Relaxed structures from a DFT study of Zn on Al's site at the I2 stacking fault on (0001) in AlN (P63mc)

They can include metastable forms and reference structures, such as a clean host or a free molecule. Learned potentials proposed many of the starting structures, and made any amorphous part.

A guest at one site (Al119N120Zn, charge -1), relaxed in r2SCAN:
240
Lattice="9.3213 -5.3817 0 0 10.7633 0 -1.5536 -0.8969 24.9637" pbc="T T T"
N 4.661 -2.69 1.858
N 7.769 -2.691 1.857
N 0.001 0 1.858
N 3.108 0 1.857
N 6.215 0 1.857
N 1.554 2.691 1.857
N 4.661 2.691 1.857
N 7.768 2.691 1.858
N 0.001 5.382 1.858
N 3.108 5.382 1.857
N 6.215 5.382 1.858
N 1.554 8.073 1.857
Al 6.215 -3.587 2.457
Al 1.554 -0.896 2.457
Al 4.661 -0.896 2.457
Al 7.769 -0.897 2.456
Al 0.001 1.794 2.457
Al 3.108 1.794 2.457
Al 6.214 1.794 2.457
Al 1.554 4.485 2.457
Al 4.661 4.485 2.457
Al 7.769 4.485 2.457
Al 0.001 7.176 2.457
Al 3.108 7.176 2.456
N 6.215 -3.587 4.348
N 1.554 -0.897 4.349
N 4.662 -0.897 4.349
N 7.769 -0.897 4.348
N 0.001 1.794 4.349
N 3.108 1.794 4.349
N 6.214 1.794 4.348
N 1.554 4.485 4.349
N 4.661 4.484 4.348
N 7.768 4.485 4.349
N 0.001 7.176 4.348
N 3.108 7.176 4.348
Al 4.662 -2.691 4.952
Al 7.769 -2.691 4.953
Al 0.001 0 4.953
Al 3.108 0 4.953
Al 6.216 0 4.952
Al 1.554 2.691 4.953
Al 4.661 2.691 4.954
Al 7.768 2.69 4.952
Al 0 5.383 4.952
Al 3.108 5.383 4.952
Al 6.214 5.382 4.952
Al 1.554 8.073 4.953
N 4.662 -2.693 6.84
N 7.769 -2.691 6.843
N 0 0 6.841
N 3.108 0 6.841
N 6.217 0.001 6.84
N 1.554 2.692 6.841
N 4.661 2.691 6.843
N 7.768 2.689 6.84
N -0.001 5.384 6.84
N 3.109 5.384 6.84
N 6.212 5.382 6.84
N 1.554 8.073 6.843
Al 4.664 -0.898 7.446
Al 1.554 4.488 7.446
Al 7.766 4.484 7.446
Al 6.216 -3.588 7.451
Al 1.554 -0.895 7.454
Al 7.77 -0.897 7.451
Al 0.002 1.793 7.454
Al 3.106 1.793 7.454
Al 6.214 1.793 7.451
Al 4.66 4.485 7.451
Al 0 7.177 7.451
Al 3.108 7.177 7.451
N 6.218 -3.59 9.341
N 1.554 -0.895 9.338
N 4.672 -0.903 9.325
N 7.772 -0.898 9.341
N 0.002 1.794 9.338
N 3.107 1.793 9.338
N 6.212 1.791 9.341
N 1.554 4.498 9.325
N 4.658 4.484 9.341
N 7.758 4.479 9.325
N 0 7.18 9.341
N 3.109 7.18 9.341
Al 4.665 -2.689 9.947
Al 7.775 -2.694 9.949
Al 6.215 -0.004 9.947
Al 4.655 2.688 9.949
Al 7.765 2.693 9.947
Al 0.004 5.384 9.947
Al 3.105 5.384 9.947
Al 6.215 5.378 9.947
Al 1.554 8.08 9.949
Al -0.006 -0.004 9.956
Al 3.115 -0.004 9.956
Al 1.554 2.699 9.956
N -0.1 -0.058 11.813
N 3.208 -0.058 11.813
N 1.554 2.807 11.813
N 4.672 -2.703 11.851
N 7.767 -2.69 11.852
N 6.231 -0.003 11.851
N 4.663 2.692 11.852
N 7.758 2.679 11.851
N -0.005 5.397 11.851
N 3.113 5.397 11.851
N 6.199 5.379 11.851
N 1.554 8.071 11.852
Al 7.769 -4.493 12.452
Al 3.115 -1.789 12.452
Al 6.216 -1.794 12.456
Zn 1.554 0.897 12.458
Al 4.661 0.889 12.452
Al 7.768 0.897 12.458
Al 0.008 3.592 12.452
Al 3.101 3.592 12.452
Al 6.214 3.587 12.456
Al 1.554 6.28 12.456
Al 4.661 6.279 12.458
Al -0.006 8.974 12.452
N 7.764 -4.482 14.371
N 3.107 -1.799 14.371
N 6.212 -1.792 14.37
N 4.666 0.9 14.371
N 7.769 0.897 14.372
N -0.004 3.59 14.371
N 3.112 3.59 14.371
N 6.218 3.59 14.37
N 1.554 6.275 14.37
N 4.661 6.279 14.372
N 0.001 8.964 14.371
N 1.554 0.897 14.513
Al 6.215 -3.587 14.968
Al 1.554 -0.891 14.975
Al 4.655 -0.893 14.966
Al 7.768 -0.897 14.968
Al 0.006 1.791 14.975
Al 3.103 1.791 14.975
Al 6.215 1.795 14.968
Al 1.554 4.478 14.966
Al 4.662 4.484 14.968
Al 7.775 4.488 14.966
Al 0.002 7.176 14.968
Al 3.107 7.176 14.968
N 6.212 -3.586 16.871
N 1.554 -0.914 16.887
N 4.66 -0.896 16.871
N 7.766 -0.895 16.871
N -0.015 1.803 16.887
N 3.123 1.803 16.887
N 6.218 1.795 16.871
N 1.554 4.484 16.871
N 4.664 4.487 16.871
N 7.77 4.486 16.871
N 0 7.172 16.871
N 3.108 7.172 16.871
Al 1.554 0.897 17.427
Al 7.766 -4.483 17.458
Al 3.108 -1.797 17.458
Al 6.213 -1.793 17.455
Al 4.664 0.899 17.458
Al 7.768 0.897 17.455
Al -0.002 3.59 17.458
Al 3.111 3.59 17.458
Al 6.216 3.589 17.455
Al 1.554 6.277 17.455
Al 4.661 6.279 17.455
Al 0.001 8.967 17.458
N 1.554 0.897 19.347
N 7.765 -4.486 19.361
N 3.111 -1.796 19.361
N 6.216 -1.794 19.358
N 4.665 0.895 19.361
N 7.768 0.897 19.358
N 0 3.592 19.361
N 3.108 3.592 19.361
N 6.214 3.588 19.358
N 1.554 6.28 19.358
N 4.661 6.279 19.358
N -0.003 8.968 19.361
Al 6.214 -3.587 19.946
Al 1.554 -0.894 19.936
Al 4.662 -0.897 19.946
Al 7.768 -0.896 19.945
Al 0.003 1.793 19.936
Al 3.106 1.793 19.936
Al 6.215 1.794 19.945
Al 1.554 4.486 19.946
Al 4.662 4.485 19.946
Al 7.767 4.484 19.946
Al 0.001 7.175 19.946
Al 3.108 7.175 19.945
N 6.214 -3.587 21.846
N 1.554 -0.896 21.84
N 4.662 -0.897 21.846
N 7.768 -0.896 21.845
N 0.001 1.794 21.84
N 3.108 1.794 21.84
N 6.216 1.795 21.845
N 1.554 4.486 21.846
N 4.662 4.485 21.845
N 7.768 4.485 21.846
N 0.001 7.175 21.846
N 3.108 7.175 21.845
Al 7.769 -4.484 22.433
Al 3.107 -1.793 22.433
Al 6.215 -1.793 22.436
Al 1.554 0.897 22.431
Al 4.661 0.898 22.433
Al 7.768 0.897 22.436
Al 0.001 3.587 22.433
Al 3.108 3.587 22.433
Al 6.215 3.588 22.436
Al 1.554 6.279 22.436
Al 4.661 6.279 22.436
Al 0.002 8.97 22.433
N 7.769 -4.484 24.331
N 3.107 -1.793 24.331
N 6.215 -1.794 24.333
N 1.554 0.897 24.33
N 4.661 0.897 24.331
N 7.768 0.897 24.333
N 0.001 3.588 24.331
N 3.108 3.588 24.331
N 6.215 3.588 24.333
N 1.554 6.279 24.333
N 4.661 6.279 24.333
N 0.001 8.97 24.331
Al 6.215 -3.588 24.927
Al 1.554 -0.896 24.926
Al 4.661 -0.896 24.926
Al 7.769 -0.897 24.927
Al 0.001 1.794 24.926
Al 3.107 1.794 24.926
Al 6.215 1.794 24.927
Al 1.554 4.485 24.926
Al 4.661 4.485 24.927
Al 7.769 4.485 24.926
Al 0.001 7.176 24.927
Al 3.108 7.176 24.927

A guest at one site (Al119N120Zn, charge -1), relaxed in r2SCAN:
240
Lattice="9.3213 -5.3817 0 0 10.7633 0 -1.5536 -0.8969 24.9637" pbc="T T T"
N 4.66 -2.691 1.855
N 7.768 -2.691 1.857
N 0 0 1.855
N 3.107 0 1.856
N 6.214 0 1.856
N 1.554 2.691 1.856
N 4.661 2.691 1.855
N 7.768 2.691 1.856
N 0 5.381 1.855
N 3.107 5.381 1.856
N 6.214 5.381 1.856
N 1.554 8.072 1.856
Al 6.214 -3.588 2.459
Al 1.553 -0.897 2.461
Al 4.661 -0.898 2.46
Al 7.768 -0.897 2.46
Al 0 1.793 2.46
Al 3.108 1.794 2.459
Al 6.214 1.794 2.46
Al 1.553 4.485 2.46
Al 4.66 4.484 2.46
Al 7.768 4.485 2.46
Al 0 7.175 2.459
Al 3.108 7.175 2.46
N 6.212 -3.587 4.346
N 1.554 -0.897 4.348
N 4.662 -0.898 4.349
N 7.768 -0.896 4.348
N 0 1.794 4.348
N 3.109 1.795 4.346
N 6.213 1.793 4.349
N 1.553 4.486 4.348
N 4.66 4.484 4.349
N 7.768 4.485 4.348
N 0 7.173 4.346
N 3.108 7.175 4.349
Al 4.66 -2.691 4.958
Al 7.767 -2.691 4.954
Al 0 0 4.964
Al 3.108 0.001 4.954
Al 6.214 0 4.957
Al 1.555 2.691 4.954
Al 4.661 2.691 4.958
Al 7.768 2.69 4.954
Al 0 5.381 4.958
Al 3.107 5.381 4.957
Al 6.214 5.382 4.954
Al 1.553 8.071 4.954
N 4.658 -2.689 6.848
N 7.761 -2.688 6.836
N 0 0 6.847
N 3.113 0.004 6.836
N 6.214 0 6.845
N 1.56 2.693 6.836
N 4.663 2.692 6.848
N 7.769 2.684 6.836
N 0 5.378 6.848
N 3.107 5.382 6.845
N 6.209 5.386 6.836
N 1.552 8.065 6.836
Al 6.216 -3.589 7.451
Al 1.558 -0.899 7.462
Al 4.659 -0.894 7.454
Al 7.767 -0.9 7.454
Al 0 1.798 7.462
Al 3.106 1.793 7.451
Al 6.218 1.794 7.454
Al 1.555 4.481 7.454
Al 4.663 4.487 7.454
Al 7.764 4.482 7.462
Al 0 7.177 7.451
Al 3.104 7.176 7.454
N 6.212 -3.587 9.344
N 1.652 -0.954 9.31
N 4.676 -0.897 9.347
N 7.76 -0.884 9.347
N 3.109 1.795 9.344
N 6.207 1.781 9.347
N 0 1.907 9.31
N 7.67 4.428 9.31
N 1.561 4.498 9.347
N 4.646 4.484 9.347
N 0 7.173 9.344
N 3.115 7.162 9.347
Al 4.66 -2.691 9.936
Al 7.775 -2.689 9.937
Al 3.105 -0.007 9.937
Al 6.214 0 9.943
Al 1.547 2.693 9.937
Al 4.661 2.691 9.936
Al 7.763 2.696 9.937
Al 0 5.381 9.936
Al 3.107 5.382 9.943
Al 6.216 5.375 9.937
Al 1.558 8.077 9.937
Zn 0 0 9.97
N 4.657 -2.689 11.852
N 7.762 -2.69 11.857
N 3.111 0.004 11.857
N 6.214 0 11.858
N 1.559 2.692 11.857
N 4.664 2.693 11.853
N 7.77 2.685 11.857
N 0 5.377 11.853
N 3.107 5.382 11.858
N 6.211 5.386 11.857
N 1.552 8.067 11.857
N 0 0 12.001
Al 3.101 -1.79 12.45
Al 0 3.58 12.45
Al 6.221 3.591 12.45
Al 7.773 -4.488 12.465
Al 6.213 -1.795 12.453
Al 1.548 0.894 12.465
Al 4.66 0.899 12.453
Al 7.77 0.896 12.453
Al 3.109 3.586 12.453
Al 1.552 6.278 12.453
Al 4.661 6.281 12.453
Al 0 8.975 12.465
N 7.755 -4.478 14.393
N 3.105 -1.793 14.369
N 6.21 -1.793 14.371
N 1.566 0.904 14.393
N 4.664 0.9 14.371
N 7.769 0.892 14.371
N 0 3.585 14.369
N 3.111 3.589 14.371
N 6.216 3.589 14.369
N 1.553 6.274 14.371
N 4.657 6.281 14.371
N 0 8.955 14.393
Al 6.209 -3.585 14.974
Al 1.55 -0.895 14.968
Al 4.658 -0.895 14.966
Al 7.767 -0.901 14.966
Al 0 1.79 14.968
Al 3.112 1.797 14.974
Al 6.218 1.795 14.966
Al 1.554 4.481 14.966
Al 4.663 4.487 14.966
Al 7.771 4.486 14.968
Al 0 7.169 14.974
Al 3.103 7.177 14.966
N 6.209 -3.585 16.875
N 1.554 -0.898 16.872
N 4.66 -0.896 16.868
N 7.767 -0.899 16.868
N 0 1.795 16.872
N 3.112 1.797 16.875
N 6.216 1.794 16.868
N 1.554 4.483 16.868
N 4.662 4.486 16.868
N 7.767 4.484 16.872
N 0 7.17 16.875
N 3.105 7.175 16.868
Al 7.766 -4.484 17.452
Al 3.107 -1.794 17.455
Al 6.213 -1.793 17.456
Al 1.555 0.897 17.452
Al 4.663 0.897 17.456
Al 7.767 0.895 17.456
Al 0 3.587 17.455
Al 3.109 3.589 17.456
Al 6.215 3.588 17.455
Al 1.554 6.276 17.456
Al 4.659 6.279 17.456
Al 0 8.968 17.452
N 7.767 -4.485 19.354
N 3.108 -1.795 19.355
N 6.214 -1.793 19.355
N 1.554 0.897 19.354
N 4.662 0.896 19.356
N 7.767 0.896 19.356
N 0 3.588 19.355
N 3.107 3.589 19.356
N 6.213 3.587 19.355
N 1.554 6.278 19.355
N 4.66 6.278 19.355
N 0 8.969 19.354
Al 6.214 -3.588 19.944
Al 1.553 -0.897 19.943
Al 4.66 -0.897 19.946
Al 7.768 -0.897 19.946
Al 0 1.793 19.943
Al 3.107 1.794 19.943
Al 6.214 1.794 19.946
Al 1.554 4.484 19.946
Al 4.661 4.485 19.946
Al 7.768 4.485 19.943
Al 0 7.175 19.944
Al 3.107 7.175 19.946
N 6.214 -3.588 21.841
N 1.553 -0.897 21.84
N 4.66 -0.897 21.842
N 7.768 -0.897 21.842
N 0 1.794 21.84
N 3.107 1.794 21.841
N 6.214 1.794 21.842
N 1.554 4.484 21.842
N 4.661 4.485 21.842
N 7.768 4.485 21.841
N 0 7.175 21.841
N 3.107 7.175 21.842
Al 7.768 -4.485 22.435
Al 3.107 -1.794 22.436
Al 6.214 -1.794 22.436
Al 1.553 0.897 22.435
Al 4.661 0.897 22.436
Al 7.768 0.897 22.436
Al 0 3.587 22.436
Al 3.107 3.587 22.436
Al 6.214 3.588 22.436
Al 1.553 6.278 22.436
Al 4.661 6.279 22.436
Al 0 8.969 22.435
N 7.768 -4.485 24.329
N 3.107 -1.794 24.33
N 6.214 -1.794 24.33
N 1.553 0.897 24.329
N 4.661 0.897 24.33
N 7.768 0.897 24.33
N 0 3.587 24.33
N 3.107 3.588 24.33
N 6.214 3.588 24.33
N 1.553 6.278 24.33
N 4.661 6.278 24.33
N 0 8.969 24.329
Al 6.214 -3.588 24.929
Al 1.553 -0.897 24.929
Al 4.661 -0.897 24.929
Al 7.768 -0.897 24.928
Al 0 1.794 24.929
Al 3.107 1.794 24.928
Al 6.214 1.794 24.929
Al 1.554 4.484 24.929
Al 4.661 4.484 24.929
Al 7.768 4.485 24.928
Al 0 7.176 24.929
Al 3.107 7.176 24.928

A guest at one site (Al119N120Zn, charge -1), relaxed in r2SCAN:
240
Lattice="9.3213 -5.3817 0 0 10.7633 0 -1.5536 -0.8969 24.9637" pbc="T T T"
N 4.661 -2.691 1.861
N 7.768 -2.691 1.861
N 0.001 0 1.861
N 3.108 0 1.859
N 6.215 0 1.859
N 1.554 2.691 1.859
N 4.661 2.691 1.858
N 7.768 2.691 1.859
N 0.001 5.382 1.861
N 3.108 5.382 1.859
N 6.214 5.382 1.859
N 1.554 8.072 1.861
Al 6.215 -3.588 2.455
Al 1.554 -0.897 2.455
Al 4.661 -0.897 2.454
Al 7.768 -0.897 2.455
Al 0.001 1.794 2.455
Al 3.108 1.794 2.454
Al 6.215 1.794 2.454
Al 1.555 4.485 2.454
Al 4.661 4.484 2.454
Al 7.768 4.484 2.455
Al 0 7.176 2.455
Al 3.108 7.175 2.455
N 6.215 -3.588 4.35
N 4.661 -0.897 4.35
N 3.108 1.794 4.349
N 6.215 1.794 4.35
N 1.554 4.485 4.35
N 4.661 4.485 4.35
N 0 7.176 4.35
N 1.554 -0.897 4.35
N 7.768 -0.897 4.35
N 0.001 1.794 4.35
N 7.768 4.485 4.35
N 3.108 7.176 4.35
Al 4.662 -2.691 4.949
Al 7.768 -2.691 4.949
Al 0 0 4.95
Al 3.108 0 4.949
Al 6.215 0 4.95
Al 1.554 2.691 4.949
Al 4.661 2.691 4.949
Al 7.768 2.69 4.949
Al 0.001 5.382 4.949
Al 3.108 5.382 4.95
Al 6.215 5.382 4.949
Al 1.554 8.072 4.949
N 4.662 -2.691 6.841
N 7.768 -2.692 6.841
N 0 0 6.842
N 3.108 0 6.841
N 6.215 0 6.842
N 1.554 2.691 6.841
N 4.661 2.691 6.841
N 7.769 2.69 6.841
N 0.001 5.382 6.841
N 3.108 5.382 6.842
N 6.214 5.382 6.841
N 1.553 8.073 6.841
Al 6.215 -3.588 7.447
Al 1.554 -0.897 7.446
Al 4.661 -0.897 7.446
Al 7.77 -0.898 7.445
Al 0.001 1.794 7.446
Al 3.108 1.794 7.446
Al 6.215 1.794 7.446
Al 1.554 4.484 7.446
Al 4.661 4.484 7.446
Al 7.767 4.484 7.445
Al 0.001 7.175 7.447
Al 3.108 7.177 7.445
N 6.215 -3.588 9.339
N 1.554 -0.897 9.334
N 4.661 -0.897 9.334
N 7.772 -0.899 9.334
N 0.001 1.793 9.334
N 3.108 1.794 9.334
N 6.214 1.793 9.334
N 1.555 4.485 9.334
N 4.661 4.485 9.334
N 7.764 4.482 9.334
N 0.001 7.175 9.339
N 3.108 7.18 9.334
Al 4.661 -2.688 9.945
Al 7.771 -2.692 9.945
Al -0.003 -0.002 9.939
Al 3.108 0.001 9.946
Al 6.218 -0.002 9.939
Al 1.555 2.69 9.946
Al 4.66 2.69 9.946
Al 7.766 2.69 9.945
Al 0.003 5.38 9.945
Al 3.108 5.385 9.939
Al 6.213 5.38 9.945
Al 1.554 8.075 9.945
N 4.662 -2.687 11.846
N 7.772 -2.694 11.846
N -0.011 -0.006 11.829
N 3.108 0.001 11.841
N 6.226 -0.007 11.829
N 1.555 2.69 11.841
N 4.661 2.69 11.841
N 7.765 2.688 11.846
N 0.005 5.38 11.846
N 3.108 5.395 11.829
N 6.211 5.38 11.846
N 1.553 8.077 11.846
Al 7.768 -4.489 12.462
Al 3.108 -1.786 12.465
Al 6.219 -1.792 12.462
Al 1.548 0.893 12.469
Al 4.668 0.893 12.468
Al 7.769 0.893 12.462
Al 0.007 3.584 12.465
Al 3.108 3.595 12.469
Al 6.208 3.584 12.465
Al 1.558 6.281 12.462
Al 4.658 6.281 12.462
Al -0.003 8.971 12.462
N 1.453 0.838 14.324
N 4.763 0.838 14.324
N 3.108 3.705 14.324
N 7.752 -4.489 14.366
N 3.108 -1.793 14.368
N 6.226 -1.806 14.366
N 7.785 0.893 14.366
N 0.001 3.588 14.368
N 6.215 3.588 14.368
N 1.549 6.295 14.366
N 4.666 6.295 14.366
N -0.011 8.957 14.366
Al 6.215 -3.588 14.972
Al 1.545 -0.891 14.966
Al 4.67 -0.891 14.966
Al 7.771 -0.898 14.97
Al 0.001 1.784 14.966
Zn 3.108 1.794 14.961
Al 6.214 1.784 14.966
Al 1.563 4.489 14.966
Al 4.652 4.489 14.966
Al 7.766 4.483 14.97
Al 0.001 7.176 14.972
Al 3.108 7.179 14.97
N 6.215 -3.588 16.874
N 1.551 -0.9 16.872
N 4.664 -0.9 16.872
N 7.769 -0.898 16.872
N -0.003 1.793 16.872
N 6.219 1.793 16.872
N 1.553 4.489 16.872
N 4.662 4.489 16.872
N 7.767 4.484 16.872
N 0.001 7.176 16.874
N 3.108 7.177 16.872
N 3.108 1.794 17.002
Al 7.769 -4.485 17.457
Al 3.108 -1.788 17.454
Al 6.214 -1.793 17.457
Al 1.56 0.9 17.462
Al 4.656 0.9 17.463
Al 7.767 0.897 17.457
Al 0.005 3.585 17.454
Al 3.108 3.581 17.462
Al 6.21 3.585 17.454
Al 1.555 6.278 17.457
Al 4.661 6.278 17.457
Al 0.001 8.97 17.457
N 7.765 -4.486 19.361
N 3.108 -1.793 19.361
N 6.217 -1.796 19.361
N 1.54 0.889 19.376
N 4.676 0.889 19.376
N 7.771 0.896 19.361
N 0.001 3.588 19.361
N 3.108 3.604 19.376
N 6.214 3.587 19.361
N 1.554 6.282 19.361
N 4.662 6.282 19.361
N -0.002 8.967 19.361
Al 6.215 -3.588 19.946
Al 1.552 -0.898 19.949
Al 4.663 -0.898 19.948
Al 7.769 -0.898 19.945
Al -0.002 1.793 19.948
Al 3.108 1.794 19.919
Al 6.217 1.793 19.949
Al 1.554 4.488 19.949
Al 4.661 4.488 19.949
Al 7.767 4.484 19.945
Al 0.001 7.176 19.946
Al 3.108 7.177 19.945
N 6.215 -3.588 21.849
N 7.768 -0.896 21.848
N 3.108 1.794 21.838
N 7.769 4.485 21.848
N 0.001 7.176 21.849
N 3.108 7.175 21.848
N 1.554 -0.901 21.852
N 4.661 -0.901 21.851
N -0.003 1.796 21.852
N 6.218 1.796 21.852
N 1.551 4.487 21.851
N 4.664 4.487 21.852
Al 7.768 -4.485 22.436
Al 3.108 -1.795 22.437
Al 6.215 -1.794 22.436
Al 1.556 0.898 22.428
Al 4.659 0.898 22.428
Al 7.769 0.897 22.436
Al 0 3.588 22.436
Al 3.108 3.586 22.428
Al 6.216 3.588 22.437
Al 1.554 6.279 22.436
Al 4.661 6.279 22.436
Al 0 8.969 22.436
N 7.768 -4.485 24.337
N 3.108 -1.794 24.337
N 6.216 -1.794 24.337
N 1.554 0.897 24.332
N 4.661 0.897 24.332
N 7.769 0.896 24.337
N 0 3.588 24.337
N 3.108 3.588 24.332
N 6.215 3.588 24.337
N 1.554 6.279 24.337
N 4.661 6.279 24.337
N 0 8.969 24.337
Al 6.215 -3.588 24.927
Al 1.554 -0.896 24.924
Al 4.661 -0.896 24.924
Al 7.769 -0.897 24.927
Al 0.001 1.793 24.924
Al 3.108 1.794 24.923
Al 6.214 1.793 24.924
Al 1.555 4.484 24.924
Al 4.66 4.484 24.924
Al 7.768 4.485 24.927
Al 0.001 7.176 24.927
Al 3.108 7.176 24.927

A guest at one site (Al119N120Zn, charge -1), relaxed in r2SCAN:
240
Lattice="9.3213 -5.3817 0 0 10.7633 0 -1.5536 -0.8969 24.9637" pbc="T T T"
N 4.661 -2.693 1.857
N 7.767 -2.691 1.857
N -0.001 -0.002 1.854
N 3.107 -0.001 1.856
N 6.216 -0.002 1.854
N 1.554 2.69 1.856
N 4.661 2.69 1.856
N 7.769 2.691 1.857
N -0.001 5.381 1.857
N 3.107 5.383 1.854
N 6.216 5.381 1.857
N 1.554 8.07 1.857
Al 6.214 -3.588 2.466
Al 1.553 -0.898 2.462
Al 4.662 -0.898 2.463
Al 7.768 -0.898 2.467
Al 0 1.792 2.463
Al 3.107 1.793 2.471
Al 6.215 1.792 2.463
Al 1.554 4.485 2.462
Al 4.66 4.485 2.463
Al 7.768 4.484 2.467
Al 0 7.175 2.466
Al 3.107 7.175 2.467
N 1.547 -0.9 4.344
N 4.668 -0.9 4.344
N -0.006 1.789 4.344
N 6.22 1.789 4.344
N 1.555 4.491 4.344
N 4.66 4.492 4.344
N 6.214 -3.588 4.354
N 7.77 -0.899 4.357
N 3.107 1.793 4.353
N 7.766 4.483 4.357
N 0 7.175 4.354
N 3.107 7.178 4.357
Al 4.662 -2.688 4.963
Al 7.77 -2.694 4.963
Al 0.002 0 4.96
Al 3.107 -0.005 4.969
Al 6.213 0 4.96
Al 1.55 2.692 4.969
Al 4.665 2.692 4.969
Al 7.766 2.688 4.963
Al 0.003 5.381 4.963
Al 3.107 5.379 4.96
Al 6.211 5.381 4.963
Al 1.553 8.075 4.963
N 3.107 -0.115 6.815
N 1.454 2.748 6.815
N 4.76 2.748 6.815
N 4.668 -2.706 6.855
N 7.752 -2.69 6.855
N 0 -0.001 6.853
N 6.215 -0.001 6.853
N 7.784 2.691 6.855
N -0.009 5.394 6.855
N 3.107 5.382 6.853
N 6.223 5.394 6.855
N 1.547 8.058 6.855
Al 1.563 -0.9 7.444
Al 4.652 -0.9 7.444
Al 7.767 -0.897 7.444
Al 0.002 1.803 7.444
Al 6.212 1.803 7.444
Al 1.547 4.478 7.444
Al 4.668 4.478 7.444
Al 7.769 4.485 7.444
Al 3.107 7.174 7.444
Al 6.214 -3.588 7.451
Zn 3.107 1.794 7.467
Al 0 7.175 7.451
N 7.767 -0.897 9.347
N 7.769 4.485 9.347
N 3.107 7.173 9.347
N 6.214 -3.588 9.353
N 1.553 -0.901 9.351
N 4.661 -0.901 9.351
N -0.003 1.795 9.351
N 6.218 1.795 9.351
N 1.551 4.486 9.351
N 4.664 4.486 9.351
N 0 7.175 9.353
N 3.107 1.793 9.485
Al 4.66 -2.691 9.935
Al 7.769 -2.691 9.936
Al 0.005 0.002 9.932
Al 3.107 0.006 9.945
Al 6.21 0.002 9.931
Al 1.56 2.687 9.946
Al 4.655 2.687 9.946
Al 7.767 2.691 9.936
Al 0 5.38 9.936
Al 3.107 5.376 9.932
Al 6.215 5.38 9.936
Al 1.555 8.072 9.936
N 4.66 -2.695 11.853
N 7.765 -2.689 11.854
N 0.002 0 11.852
N 3.107 -0.015 11.873
N 6.213 0 11.852
N 1.542 2.697 11.874
N 4.673 2.697 11.874
N 7.771 2.693 11.854
N -0.003 5.382 11.854
N 3.107 5.379 11.852
N 6.218 5.382 11.854
N 1.555 8.068 11.854
Al 7.771 -4.483 12.449
Al 6.211 -1.793 12.449
Al 7.765 0.898 12.449
Al 1.553 6.274 12.449
Al 4.661 6.275 12.449
Al 0.003 8.97 12.449
Al 3.107 -1.8 12.457
Al 1.557 0.898 12.452
Al 4.658 0.898 12.452
Al -0.004 3.59 12.457
Al 3.107 3.583 12.452
Al 6.219 3.59 12.457
N 7.769 -4.484 14.365
N 3.107 -1.8 14.372
N 6.213 -1.794 14.365
N 1.553 0.896 14.37
N 4.661 0.896 14.37
N 7.767 0.897 14.365
N -0.004 3.59 14.372
N 3.107 3.588 14.37
N 6.219 3.59 14.372
N 1.553 6.276 14.365
N 4.662 6.276 14.365
N 0.002 8.969 14.365
Al 6.215 -3.588 14.963
Al 1.555 -0.898 14.966
Al 4.66 -0.898 14.966
Al 7.765 -0.896 14.966
Al 0.001 1.794 14.966
Al 3.107 1.793 14.966
Al 6.214 1.794 14.966
Al 1.553 4.483 14.966
Al 4.662 4.483 14.966
Al 7.771 4.486 14.966
Al 0 7.175 14.963
Al 3.107 7.171 14.966
N 6.215 -3.589 16.863
N 1.554 -0.898 16.865
N 4.661 -0.898 16.865
N 7.767 -0.897 16.865
N 0 1.793 16.865
N 3.107 1.793 16.865
N 6.215 1.793 16.865
N 1.553 4.484 16.865
N 4.662 4.484 16.865
N 7.77 4.485 16.865
N 0 7.175 16.863
N 3.107 7.173 16.865
Al 7.768 -4.485 17.454
Al 3.107 -1.796 17.453
Al 6.214 -1.795 17.454
Al 1.554 0.896 17.454
Al 4.661 0.896 17.454
Al 7.768 0.897 17.454
Al 0 3.587 17.453
Al 3.107 3.587 17.453
Al 6.215 3.587 17.453
Al 1.553 6.277 17.454
Al 4.661 6.277 17.454
Al 0.001 8.968 17.454
N 7.768 -4.485 19.351
N 3.107 -1.795 19.35
N 6.214 -1.795 19.351
N 1.554 0.896 19.351
N 4.661 0.896 19.35
N 7.768 0.896 19.35
N 0 3.587 19.35
N 3.107 3.587 19.35
N 6.215 3.587 19.35
N 1.554 6.278 19.351
N 4.661 6.278 19.35
N 0 8.968 19.351
Al 6.215 -3.589 19.945
Al 1.554 -0.898 19.945
Al 4.661 -0.898 19.945
Al 7.768 -0.898 19.945
Al 0 1.793 19.945
Al 3.108 1.793 19.945
Al 6.215 1.793 19.945
Al 1.554 4.484 19.945
Al 4.661 4.484 19.945
Al 7.768 4.484 19.945
Al 0 7.175 19.945
Al 3.108 7.175 19.945
N 6.214 -3.589 21.839
N 1.554 -0.898 21.838
N 4.661 -0.898 21.838
N 7.768 -0.898 21.838
N 0 1.793 21.838
N 3.108 1.793 21.838
N 6.215 1.793 21.838
N 1.554 4.484 21.838
N 4.661 4.484 21.838
N 7.768 4.484 21.839
N 0 7.175 21.839
N 3.108 7.175 21.838
Al 7.768 -4.485 22.438
Al 3.107 -1.795 22.438
Al 6.215 -1.795 22.437
Al 1.554 0.896 22.437
Al 4.661 0.896 22.438
Al 7.768 0.896 22.438
Al 0 3.587 22.438
Al 3.108 3.587 22.438
Al 6.214 3.587 22.437
Al 1.554 6.278 22.437
Al 4.661 6.278 22.438
Al 0 8.969 22.438
N 7.768 -4.485 24.329
N 3.107 -1.795 24.329
N 6.215 -1.795 24.327
N 1.554 0.896 24.327
N 4.661 0.896 24.328
N 7.768 0.896 24.329
N 0 3.587 24.329
N 3.108 3.587 24.328
N 6.214 3.587 24.327
N 1.554 6.278 24.327
N 4.661 6.278 24.329
N 0 8.968 24.329
Al 6.214 -3.588 24.932
Al 1.554 -0.897 24.933
Al 4.662 -0.898 24.931
Al 7.768 -0.898 24.932
Al 0.001 1.793 24.933
Al 3.107 1.793 24.933
Al 6.215 1.794 24.932
Al 1.554 4.485 24.931
Al 4.661 4.484 24.933
Al 7.767 4.484 24.931
Al 0.001 7.174 24.932
Al 3.107 7.174 24.933
